Relaxed structures: P-3m1 BaMg2P2(0001) on F-43m GaP(111)B

3 cells of BaMg2P2(0001) on 4 of GaP(111)B, with [01-10] along [10-1]; the film is strained by +2.0% and +2.0% in the plane and −1.0% along its normal. The learned potential PET-MAD placed the film on the substrate, for up to three pairs of terminations. DFT then relaxed up to 6 Å on each side of the interface, with the rest of the substrate held and the rest of the film rigid, and the same atoms of each slab alone.

The interface (9 Ba, 32 Ga, 18 Mg and 50 P atoms), relaxed in r2SCAN+rVV10:
109
Lattice="7.6854 0 0 -3.8427 6.6558 0 0 0 60.48" pbc="T T F"
Ga 1.921 1.27 7.546
Ga 0.139 4.359 7.544
Ga 3.709 4.362 7.544
P -0.211 2.099 7.646
P 4.053 2.099 7.645
P 1.922 5.79 7.648
P -1.918 5.549 7.715
Ga -0.006 2.216 10.037
Ga 3.852 2.216 10.038
Ga 1.924 5.557 10.039
Ga -1.919 5.549 10.126
P 3.851 0.005 10.864
P 7.681 0.006 10.864
P 1.923 3.329 10.852
P 5.765 3.322 10.864
Ga 0 0 13.207
Ga 3.843 0 13.207
Ga -1.921 3.328 13.207
Ga 1.921 3.328 13.207
P 1.921 1.109 13.992
P 5.764 1.109 13.992
P 0 4.437 13.992
P 3.843 4.437 13.992
Ga 1.921 1.109 16.345
Ga 5.764 1.109 16.345
Ga 0 4.437 16.345
Ga 3.843 4.437 16.345
P 0 2.219 17.129
P 3.843 2.219 17.129
P -1.921 5.546 17.129
P 1.921 5.546 17.129
Ga 0 2.219 19.482
Ga 3.843 2.219 19.482
Ga -1.921 5.546 19.482
Ga 1.921 5.546 19.482
P 0 0 20.267
P 3.843 0 20.267
P -1.921 3.328 20.267
P 1.921 3.328 20.267
Ga 0 0 22.62
Ga 3.843 0 22.62
Ga -1.921 3.328 22.62
Ga 1.921 3.328 22.62
P 1.921 1.109 23.404
P 5.764 1.109 23.404
P 0 4.437 23.404
P 3.843 4.437 23.404
Ga 1.894 1.106 25.755
Ga 5.763 1.108 25.771
Ga 3.856 4.414 25.755
Ga 0.01 4.459 25.755
P 3.814 2.192 26.545
P -0.009 2.252 26.545
P -1.923 5.545 26.523
P 1.955 5.534 26.545
Ga 3.846 2.145 28.901
Ga -0.067 2.246 28.901
Ga -1.924 5.544 28.871
Ga 1.978 5.585 28.901
P 0.052 0.062 29.705
P 1.919 3.326 29.717
P 5.678 3.339 29.704
P 0.027 6.574 29.705
Mg 0.419 0.697 32.091
Ga 1.916 3.325 32.078
Mg 4.941 3.342 32.088
Mg 0.397 5.94 32.09
P 3.043 1.352 33.186
P -0.356 3.33 33.186
P 3.058 5.29 33.187
Ba 5.758 1.106 35.217
Ba -1.927 5.543 35.222
Ba 1.915 3.324 35.466
P 0.634 1.106 37.385
P 4.477 3.325 37.385
P 0.634 5.543 37.385
Mg 3.195 1.105 38.137
Mg -0.647 3.323 38.137
Mg 3.195 5.542 38.137
Mg 0.631 1.105 39.988
Mg 4.474 3.323 39.988
Mg 0.631 5.542 39.988
P 3.194 1.105 40.741
P -0.648 3.323 40.741
P 3.194 5.542 40.741
Ba 5.757 1.105 42.815
Ba 1.914 3.324 42.815
Ba -1.929 5.543 42.815
P 0.634 1.106 44.888
P 4.477 3.325 44.888
P 0.634 5.543 44.888
Mg 3.195 1.105 45.64
Mg -0.647 3.323 45.64
Mg 3.195 5.542 45.64
Mg 0.631 1.105 47.491
Mg 4.474 3.323 47.491
Mg 0.631 5.542 47.491
P 3.194 1.105 48.243
P -0.648 3.323 48.243
P 3.194 5.542 48.243
Ba 5.754 1.106 50.296
Ba 1.912 3.324 50.296
Ba -1.931 5.543 50.296
P 0.628 1.103 52.442
P 4.471 3.321 52.442
P 0.628 5.54 52.442
Mg 3.188 1.103 52.965
Mg -0.655 3.322 52.965
Mg 3.188 5.541 52.965

The strained slab of P-3m1 BaMg2P2(0001) alone (9 Ba, 18 Mg and 18 P atoms), relaxed in r2SCAN+rVV10:
45
Lattice="7.6854 0 0 -3.8427 6.6558 0 0 0 33.6" pbc="T T F"
Mg 0.63 1.107 6.65
Mg 4.473 3.326 6.65
Mg 0.63 5.544 6.65
P 3.193 1.103 7.172
P -0.65 3.322 7.172
P 3.193 5.541 7.172
Ba 5.754 1.104 9.317
Ba 1.911 3.323 9.317
Ba -1.931 5.541 9.317
P 0.633 1.106 11.37
P 4.476 3.325 11.37
P 0.633 5.543 11.37
Mg 3.194 1.105 12.122
Mg -0.649 3.324 12.122
Mg 3.194 5.542 12.122
Mg 0.63 1.105 13.973
Mg 4.473 3.323 13.973
Mg 0.63 5.542 13.973
P 3.193 1.105 14.725
P -0.65 3.323 14.725
P 3.193 5.542 14.725
Ba 5.755 1.106 16.8
Ba 1.912 3.324 16.8
Ba -1.931 5.543 16.8
P 0.633 1.106 18.873
P 4.476 3.325 18.873
P 0.633 5.543 18.873
Mg 3.194 1.105 19.625
Mg -0.649 3.324 19.625
Mg 3.194 5.542 19.625
Mg 0.63 1.105 21.475
Mg 4.473 3.323 21.475
Mg 0.63 5.542 21.475
P 3.193 1.105 22.228
P -0.65 3.323 22.228
P 3.193 5.542 22.228
Ba 5.753 1.106 24.281
Ba 1.91 3.324 24.281
Ba -1.933 5.543 24.281
P 0.626 1.103 26.426
P 4.469 3.321 26.426
P 0.626 5.54 26.426
Mg 3.186 1.103 26.95
Mg -0.657 3.322 26.95
Mg 3.186 5.541 26.95

The interface (9 Ba, 32 Ga, 18 Mg and 50 P atoms), relaxed in r2SCAN+rVV10:
109
Lattice="7.6854 0 0 -3.8427 6.6558 0 0 0 60.48" pbc="T T F"
P 3.844 4.443 6.63
Ga 3.846 2.469 8.145
Ga 2.137 5.429 8.15
Ga -2.137 5.426 8.151
P 3.84 0.002 8.616
Ga 0.003 2.227 8.945
P 1.94 3.34 9.239
P 5.75 3.339 9.242
P 3.843 6.647 9.239
Ga 3.841 0.005 11.164
Ga -0.001 0.017 11.575
Ga -1.903 3.321 11.577
Ga 1.908 3.322 11.576
P 1.972 1.081 12.235
P 5.71 1.078 12.234
P 0.001 4.501 12.234
P 3.844 4.438 12.28
Ga 1.921 1.109 14.6
Ga 5.764 1.109 14.6
Ga 0 4.437 14.6
Ga 3.843 4.437 14.6
P 0 2.219 15.385
P 3.843 2.219 15.385
P -1.921 5.546 15.385
P 1.921 5.546 15.385
Ga 0 2.219 17.738
Ga 3.843 2.219 17.738
Ga -1.921 5.546 17.738
Ga 1.921 5.546 17.738
P 0 0 18.522
P 3.843 0 18.522
P -1.921 3.328 18.522
P 1.921 3.328 18.522
Ga 0 0 20.875
Ga 3.843 0 20.875
Ga -1.921 3.328 20.875
Ga 1.921 3.328 20.875
P 1.921 1.109 21.66
P 5.764 1.109 21.66
P 0 4.437 21.66
P 3.843 4.437 21.66
Ga 1.921 1.109 24.013
Ga 5.764 1.109 24.013
Ga 0 4.437 24.013
Ga 3.843 4.437 24.013
P 0 2.219 24.797
P 3.843 2.219 24.797
P -1.921 5.546 24.797
P 1.921 5.546 24.797
Ga -0.042 2.233 27.149
Ga 1.954 5.558 27.139
Ga 3.883 2.243 27.155
Ga -1.933 5.518 27.174
P -0.001 0.024 27.936
P 1.906 3.332 27.878
P 0.021 6.648 27.903
P -1.912 3.327 28.068
Ga 3.831 0.244 30.205
Ga 2.218 3.169 30.158
Ga 3.827 6.596 30.283
Ga -1.741 3.43 30.513
P 1.885 1.089 31.11
P 3.828 4.435 31.145
P 5.755 1.063 31.242
Mg -0.685 3.52 33.319
Mg 3.181 5.232 33.448
P 5.633 1.04 33.466
Mg 2.78 1.078 33.462
P 1.715 3.291 34.402
P -2.056 5.486 34.413
Ba 0.463 1.051 36.252
Ba 4.301 3.285 36.276
Ba 0.463 5.482 36.272
P 3.026 1.054 38.331
P -0.817 3.273 38.331
P 3.026 5.492 38.331
Mg 5.587 1.053 39.083
Mg 1.744 3.272 39.083
Mg -2.099 5.49 39.083
Mg 3.023 1.053 40.934
Mg -0.82 3.272 40.934
Mg 3.023 5.49 40.934
P 5.586 1.053 41.686
P 1.743 3.272 41.686
P -2.1 5.49 41.686
Ba 0.463 1.054 43.761
Ba 4.305 3.272 43.761
Ba 0.463 5.491 43.761
P 3.026 1.054 45.834
P -0.817 3.273 45.834
P 3.026 5.492 45.834
Mg 5.587 1.053 46.585
Mg 1.744 3.272 46.585
Mg -2.099 5.49 46.585
Mg 3.023 1.053 48.436
Mg -0.82 3.272 48.436
Mg 3.023 5.49 48.436
P 5.586 1.053 49.189
P 1.743 3.272 49.189
P -2.1 5.49 49.189
Ba 0.46 1.054 51.242
Ba 4.303 3.273 51.242
Ba 0.46 5.491 51.242
P 3.019 1.051 53.387
P -0.823 3.27 53.387
P 3.019 5.488 53.387
Mg 5.579 1.052 53.911
Mg 1.736 3.271 53.911
Mg -2.106 5.489 53.911
